Relaxed structures from a DFT study of an N dangling bond (backed by three Ga) near the interface of SiO2 on the polar faces of Al0.25Ga0.75N

They can include metastable forms and reference structures, such as a clean host or a free molecule. Learned potentials proposed many of the starting structures, and made any amorphous part.

A periodic cell (Al40Ga118H11N150O146Si66, net moment 1 μB), relaxed in HSE06:
531
Lattice="11.0371 11.4701 0 -11.9201 11.4701 0 0.8757 -0.6175 24.9292" pbc="T T T"
N -2.981 7.176 0.492
N 2.306 8.834 0.458
N -3.425 18.644 0.495
N 1.858 20.304 0.457
N -6.864 11.056 0.599
N 4.627 11.06 0.6
N -2.075 4.155 0.694
N 3.298 5.712 0.73
N 0.165 6.441 0.717
N -6.055 7.93 0.699
N 5.425 7.93 0.699
N -2.512 15.627 0.69
N 2.855 17.184 0.729
N -0.277 17.914 0.716
N -5.679 16.359 0.753
N 5.799 16.361 0.754
N -1.108 1.132 0.942
N 1.031 3.39 0.861
N -0.717 9.561 0.854
N -3.682 10.304 0.868
N 7.785 10.319 0.859
N -10.04 11.879 0.881
N 1.447 11.879 0.878
N -1.54 12.597 0.937
N 6.784 13.372 0.881
N 0.596 14.86 0.859
N -1.164 21.03 0.856
N -7.796 14.16 0.959
N 3.694 14.161 0.962
N -4.693 13.368 1.08
Ga -1.181 7.71 1.238
Ga -7.387 9.293 1.225
Ga 4.097 9.297 1.225
Ga -1.626 19.179 1.24
Ga -0.325 4.696 1.348
Ga -3.449 5.406 1.254
Ga 1.925 7.03 1.275
Ga -4.255 8.5 1.318
Ga 7.222 8.509 1.313
Al -10.426 10.06 1.29
Al 1.059 10.06 1.288
Ga -5.13 11.525 1.331
Ga -8.176 12.313 1.324
Ga 3.309 12.314 1.323
Ga -0.76 16.169 1.346
Ga -3.89 16.873 1.255
Ga 1.482 18.5 1.275
Ga -2.466 2.392 1.416
Ga 2.783 3.971 1.433
Al 5.021 6.173 1.382
Al -1.985 10.85 1.449
Al 9.488 10.853 1.445
Ga 6.354 11.553 1.36
Ga -2.874 13.87 1.411
Ga 2.349 15.441 1.433
Al 4.579 17.641 1.383
Al 0.592 1.651 1.467
Al 0.159 13.12 1.464
Ga 5.469 14.639 1.508
Ga -6.04 14.66 1.521
N -3.442 5.45 3.244
N -1.203 7.72 3.217
N -7.372 9.225 3.226
N 4.109 9.228 3.226
N 1.106 9.982 3.206
N -3.884 16.92 3.245
N -1.645 19.189 3.218
N 0.662 21.451 3.207
N 0.627 1.644 3.329
N -0.309 4.691 3.292
N 5.008 6.22 3.283
N 1.974 7.013 3.261
N -4.317 8.48 3.264
N 7.161 8.484 3.261
N -2.029 10.794 3.319
N 9.446 10.794 3.317
N -5.147 11.55 3.303
N 6.335 11.558 3.309
N -8.194 12.325 3.295
N 3.289 12.325 3.294
N 0.19 13.113 3.326
N -0.748 16.161 3.29
N 4.566 17.688 3.283
N 1.532 18.483 3.261
N 2.806 3.998 3.366
N -2.936 13.878 3.362
N 8.533 13.876 3.357
N -6.02 14.683 3.434
N 5.469 14.676 3.419
N 2.368 15.468 3.366
Ga 1.029 3.437 3.949
Ga -2.087 4.211 3.928
Al 3.263 5.75 3.912
Ga 0.166 6.482 3.877
Ga -2.963 7.22 3.897
Al -6.054 7.987 3.868
Al 5.425 7.989 3.868
Al 2.387 8.758 3.886
Ga -0.692 9.498 3.864
Ga -3.816 10.272 3.915
Ga 7.661 10.273 3.918
Ga -6.905 11.018 3.919
Ga 4.576 11.02 3.922
Ga -9.97 11.796 3.879
Ga 1.513 11.796 3.879
Ga -1.589 12.591 3.933
Ga 9.883 12.593 3.931
Ga 3.682 14.126 3.95
Ga 0.591 14.907 3.948
Ga -2.526 15.685 3.929
Al 5.88 16.447 3.923
Al -5.599 16.452 3.928
Al 2.822 17.22 3.912
Ga -0.275 17.952 3.878
Ga -3.406 18.692 3.896
Al 1.944 20.228 3.886
Ga -1.137 20.969 3.864
Ga -4.71 13.341 3.958
Ga 6.77 13.343 3.972
Ga -7.805 14.124 3.956
N 3.235 5.756 5.814
N -2.953 7.246 5.849
N -6.062 8.026 5.779
N 5.417 8.027 5.779
N 2.406 8.739 5.812
N -0.701 9.511 5.812
N -9.981 11.809 5.824
N 1.499 11.81 5.824
N -5.593 16.447 5.821
N 5.885 16.444 5.818
N 2.793 17.227 5.814
N -3.396 18.717 5.848
N 1.964 20.209 5.813
N -1.144 20.982 5.811
N 0.996 3.444 5.879
N -2.037 4.215 5.874
N 0.188 6.452 5.851
N -3.853 10.308 5.872
N 7.624 10.309 5.874
N -6.88 11.008 5.885
N 4.6 11.008 5.886
N -1.598 12.582 5.866
N 9.878 12.582 5.865
N -4.728 13.309 5.898
N 6.751 13.31 5.906
N -7.808 14.119 5.892
N 3.674 14.12 5.888
N 0.555 14.914 5.878
N -2.478 15.687 5.874
N -0.254 17.922 5.851
Al 1.929 6.982 6.421
Al -7.334 9.254 6.448
Al 4.145 9.254 6.448
Ga -2.046 10.78 6.444
Ga 9.433 10.781 6.445
Al 1.488 18.453 6.421
Ga 0.617 1.622 6.469
Ga 2.78 3.96 6.456
Al -0.294 4.697 6.452
Ga -3.398 5.465 6.516
Ga 5.012 6.249 6.501
Ga -1.174 7.743 6.458
Ga -4.302 8.507 6.494
Ga 7.176 8.508 6.495
Ga 1.058 10.032 6.452
Al -5.153 11.558 6.478
Al 6.325 11.557 6.482
Ga -8.221 12.309 6.478
Ga 3.259 12.311 6.477
Ga 0.177 13.093 6.469
Ga -2.938 13.867 6.451
Ga 8.542 13.868 6.455
Ga -6.022 14.657 6.483
Ga 5.456 14.658 6.487
Ga 2.34 15.43 6.454
Al -0.735 16.167 6.452
Ga -3.839 16.936 6.517
Ga 4.571 17.719 6.499
Ga -1.616 19.214 6.457
Ga 0.615 21.502 6.452
N -0.295 4.667 8.335
N 1.931 6.962 8.324
N -0.736 16.137 8.335
N 1.49 18.431 8.324
N 0.65 1.577 8.412
N 2.811 3.92 8.389
N -1.201 7.771 8.403
N -7.298 9.231 8.361
N 4.18 9.231 8.362
N -10.412 10.093 8.417
N 1.067 10.093 8.417
N -2.039 10.767 8.38
N 9.439 10.767 8.381
N -5.159 11.578 8.375
N 6.32 11.577 8.378
N -8.247 12.354 8.432
N 3.232 12.355 8.432
N 0.209 13.048 8.412
N -2.942 13.855 8.37
N 8.537 13.855 8.373
N -6.054 14.698 8.438
N 5.425 14.699 8.44
N 2.37 15.39 8.388
N -1.643 19.241 8.403
N -3.443 5.444 8.467
N 5.062 6.247 8.494
N -4.344 8.482 8.458
N 7.135 8.481 8.459
N -3.884 16.914 8.468
N 4.621 17.716 8.493
Ga 0.118 6.462 8.933
Ga 2.384 8.761 8.909
Al -7.802 14.147 8.934
Al 3.676 14.147 8.935
Ga -0.324 17.932 8.932
Ga 1.942 20.232 8.909
Ga 1.033 3.39 9.031
Ga -2.062 4.165 9.013
Ga 3.279 5.684 9.026
Ga -3.82 10.283 8.995
Ga 7.659 10.282 8.996
Ga -6.915 11.04 9.018
Ga 4.563 11.04 9.019
Al -9.965 11.839 9.038
Al 1.514 11.839 9.038
Ga -1.611 12.572 8.964
Ga 9.868 12.571 8.966
Ga -4.712 13.38 9.015
Ga 6.767 13.38 9.017
Ga 0.592 14.86 9.03
Ga -2.504 15.635 9.012
Ga 2.838 17.154 9.025
Ga -2.964 7.24 9.1
Al -6.054 8.007 9.146
Al 5.424 8.007 9.147
Ga -0.701 9.537 9.069
Al -5.599 16.421 9.132
Al 5.88 16.422 9.133
Ga -3.406 18.71 9.1
Ga -1.143 21.007 9.069
N 2.36 8.688 10.845
N -7.833 14.194 10.771
N 3.645 14.194 10.772
N 1.918 20.159 10.845
N -2.045 4.105 10.923
N 0.156 6.487 10.856
N -3.784 10.291 10.911
N 7.695 10.291 10.913
N -1.621 12.586 10.866
N 9.858 12.586 10.868
N -2.486 15.574 10.922
N -0.286 17.957 10.855
N 0.992 3.308 10.975
N 3.204 5.723 11.009
N -2.944 7.242 11.04
N -6.947 11.021 11.007
N 4.531 11.021 11.008
N -9.93 11.855 10.989
N 1.548 11.855 10.989
N -4.665 13.384 10.964
N 6.813 13.384 10.965
N 0.551 14.778 10.975
N 2.763 17.193 11.008
N -3.386 18.712 11.04
N -6.135 8.078 11.137
N 5.344 8.078 11.138
N -0.652 9.579 11.067
N -5.606 16.401 11.094
N 5.873 16.401 11.094
N -1.094 21.048 11.067
Al 1.876 6.953 11.162
Al 1.435 18.423 11.161
Al 0.547 1.538 11.545
Ga -0.281 4.672 11.515
Ga -2.046 10.832 11.531
Ga 9.433 10.832 11.532
Ga -5.126 11.582 11.511
Ga 6.352 11.582 11.511
Ga -8.122 12.465 11.477
Ga 3.357 12.466 11.478
Al 0.105 13.008 11.544
Al -2.897 13.838 11.54
Al 8.581 13.838 11.541
Ga -0.722 16.142 11.514
Ga 2.748 3.89 11.641
Ga -10.305 10.048 11.552
Ga 1.174 10.048 11.553
Ga -6.099 14.55 11.571
Ga 5.379 14.55 11.572
Ga 2.307 15.361 11.642
Ga -3.317 5.406 11.657
Ga -1.147 7.737 11.73
Ga -4.26 8.542 11.676
Ga 7.219 8.542 11.677
Al -7.536 9.332 11.652
Al 3.942 9.332 11.652
Ga -3.759 16.876 11.656
Ga -1.588 19.207 11.73
Ga 4.973 6.216 11.793
Ga 4.531 17.687 11.793
O -6.839 13.47 13.03
O 4.639 13.47 13.031
O -8.78 9.718 13.107
O 2.696 9.718 13.107
O 0.234 0.945 13.159
H 2.802 3.782 13.165
O -0.098 5.147 13.249
H -0.938 7.851 13.249
O -0.208 12.414 13.158
O -2.603 13.604 13.231
O 8.876 13.605 13.232
H 2.36 15.253 13.165
O -0.54 16.616 13.249
H -1.38 19.32 13.249
O -4.985 11.399 13.28
O 6.494 11.399 13.28
O -2.784 5.255 13.373
O -3.952 8.921 13.442
O 7.527 8.921 13.443
O -3.225 16.725 13.372
O 4.974 6.056 13.621
O 4.534 17.527 13.621
O -2.398 11.043 13.713
O 9.081 11.043 13.714
Si -1.621 12.552 13.938
Si 9.857 12.552 13.939
Si -3.981 10.412 14.026
Si 7.499 10.412 14.027
Si -1.397 5.237 14.183
Si -1.838 16.706 14.182
Si -6.711 13.746 14.64
Si 4.767 13.746 14.641
O 3.275 7.694 14.662
Si -8.469 9.274 14.689
Si 3.008 9.274 14.688
O 2.835 19.164 14.663
O -5.539 14.887 14.783
O 5.938 14.887 14.784
O -7.09 10.049 14.933
O 4.388 10.049 14.93
Si 4.142 6.352 14.967
Si 3.701 17.822 14.967
O -8.185 14.18 15.147
O 3.293 14.179 15.149
O -1.31 4 15.214
O 3.003 5.219 15.236
O -1.389 6.546 15.172
O -1.752 15.469 15.213
O 2.562 16.689 15.234
O -1.829 18.015 15.172
O -0.845 1.457 15.471
O -4.553 10.48 15.549
O 6.925 10.479 15.549
O -1.286 12.926 15.471
O -6.303 12.488 15.554
O 5.175 12.487 15.553
O 1.161 3.227 15.68
O 0.719 14.698 15.68
Si 2.692 3.742 15.819
O -9.6 9.548 15.813
O 1.878 9.548 15.813
Si 2.25 15.213 15.819
O -3.724 5.58 15.899
Si -6.096 10.922 15.857
Si 5.382 10.921 15.855
O -4.166 17.05 15.898
Si -0.405 2.946 15.999
Si -0.847 14.416 15.998
Si -4.794 15.537 16.075
Si 6.684 15.537 16.076
O -6.427 6.559 16.334
O 5.052 6.56 16.333
Si -2.531 6.658 16.29
Si -2.972 18.128 16.289
O -2.839 8.254 16.529
O 8.64 8.253 16.528
O -0.561 9.647 16.653
O -3.776 14.474 16.738
O 7.704 14.475 16.737
O -1.001 21.116 16.653
Si 0.968 9.389 17.161
O -5.983 15.728 17.161
O 5.496 15.728 17.163
Si 0.527 20.859 17.162
O 2.972 3.786 17.388
Si -2.007 9.382 17.357
Si 9.472 9.381 17.356
O -6.563 10.582 17.357
O 4.915 10.579 17.354
O 2.529 15.261 17.388
O -0.849 3.045 17.565
O -2.871 10.729 17.638
O 8.608 10.729 17.636
O -1.291 14.514 17.564
Si 5.593 5.754 17.668
O -2.012 6.167 17.743
Si 5.151 17.224 17.669
O -2.453 17.637 17.742
O 1.08 7.934 17.915
O 0.641 19.405 17.916
Si -2.401 2.957 18.071
Si -2.843 14.427 18.071
O -10.044 10.535 18.23
O 1.435 10.534 18.231
O -4.557 6.268 18.497
O 6.921 6.268 18.495
Si 3.13 4.605 18.747
O 4.388 5.63 18.726
Si 2.688 16.077 18.748
O 3.947 17.1 18.728
Si -3.046 5.767 18.923
O -1.6 8.906 18.854
Si -6.535 11.013 18.912
Si 4.943 11.013 18.909
O -3.033 13.05 18.869
O 8.446 13.05 18.868
Si -3.488 17.237 18.923
O -2.042 20.375 18.853
O 1.828 5.537 18.976
Si -3.441 11.502 18.966
Si 8.037 11.502 18.963
O 1.387 17.009 18.979
O -2.888 4.155 19.063
O -7.422 12.359 19.12
O 4.056 12.359 19.115
O -3.33 15.626 19.062
O -5.011 11.397 19.192
O 6.467 11.397 19.189
Si 1.385 7.062 19.275
Si 0.944 18.534 19.278
O 3.394 3.425 19.806
O -7.024 9.728 19.791
O 4.455 9.728 19.79
Si -10.23 11.092 19.755
Si 1.25 11.09 19.756
O 2.951 14.894 19.805
O 2.107 1.169 19.959
O 2.614 7.805 20.012
O 1.67 12.636 19.963
O 2.17 19.278 20.017
Si -8.332 13.318 20.076
Si 3.15 13.318 20.075
Si -1.517 9.836 20.186
Si 9.96 9.836 20.186
O -0.279 10.861 20.18
O 11.198 10.86 20.18
O -2.567 6.486 20.282
O 0.102 6.889 20.271
O -2.807 10.784 20.274
O 8.671 10.784 20.271
O -3.009 17.956 20.281
O -0.341 18.361 20.272
Si -8.205 9.103 20.717
Si 3.275 9.099 20.714
O -9.33 10.258 20.802
O 2.149 10.253 20.801
Si -1.291 7.122 21.053
Si -1.734 18.592 21.053
O -1.432 8.713 21.322
O -1.876 20.183 21.323
O -7.586 13.355 21.505
O 3.904 13.358 21.498
O -6.117 11.222 22.099
O 5.357 11.221 22.104
O -7.838 8.663 22.243
O 3.644 8.655 22.238
O -1.384 6.465 22.563
Si -6.681 12.628 22.602
Si 4.807 12.634 22.599
O -1.827 17.933 22.562
O 5.378 4.216 23.236
O -5.33 8.647 23.185
O 6.149 8.639 23.182
O 4.923 15.681 23.233
O 0.003 4.29 23.299
O 1.574 7.307 23.261
O -0.442 15.765 23.294
O 1.128 18.779 23.256
O -1.263 1.924 23.39
O -2.693 4.104 23.397
O 2.772 4.698 23.357
O -4.077 6.264 23.407
O 7.403 6.263 23.408
O -5.508 13.409 23.399
O -1.689 13.395 23.384
O 5.993 13.42 23.378
O -3.136 15.569 23.398
O 2.326 16.174 23.357
O 1.552 0.872 23.524
Ga -5.452 10.388 23.541
Ga 6.028 10.378 23.539
O 1.115 12.337 23.522
O 4.679 6.62 23.561
O -2.747 8.337 23.577
O 8.739 8.332 23.583
Si 2.718 8.373 23.559
O -1.141 10.345 23.641
O 10.342 10.348 23.646
O 7.771 10.908 23.594
O 4.241 18.09 23.559
Si 2.267 19.847 23.559
Ga 1.21 5.567 23.692
Si -2.521 6.752 23.682
O -9.467 9.857 23.691
O 2.03 9.858 23.688
O -3.716 10.923 23.659
O -7.792 12.11 23.74
O 3.692 12.128 23.741
Ga -4.891 15.159 23.734
Ga 6.581 15.191 23.731
Ga 0.763 17.041 23.69
Si -2.963 18.217 23.683
Si -1.264 3.466 23.807
Si -1.704 14.934 23.801
Ga -0.195 0.593 23.891
Si 4.221 5.079 23.857
Si -5.323 7.243 23.852
Si 6.155 7.237 23.852
Ga -0.634 12.058 23.884
Si 3.774 16.554 23.857
Si -2.609 9.855 24.031
Si 8.871 9.855 24.021
Si 2.288 11.41 24.049
Si -9.201 11.407 24.052
H 1.935 2.751 24.767
H 0.103 9.044 24.764
H 7.624 12.724 24.786
H 1.499 14.223 24.765
H -0.342 20.514 24.766
H -6.811 13.575 24.876
H 4.664 13.578 24.879
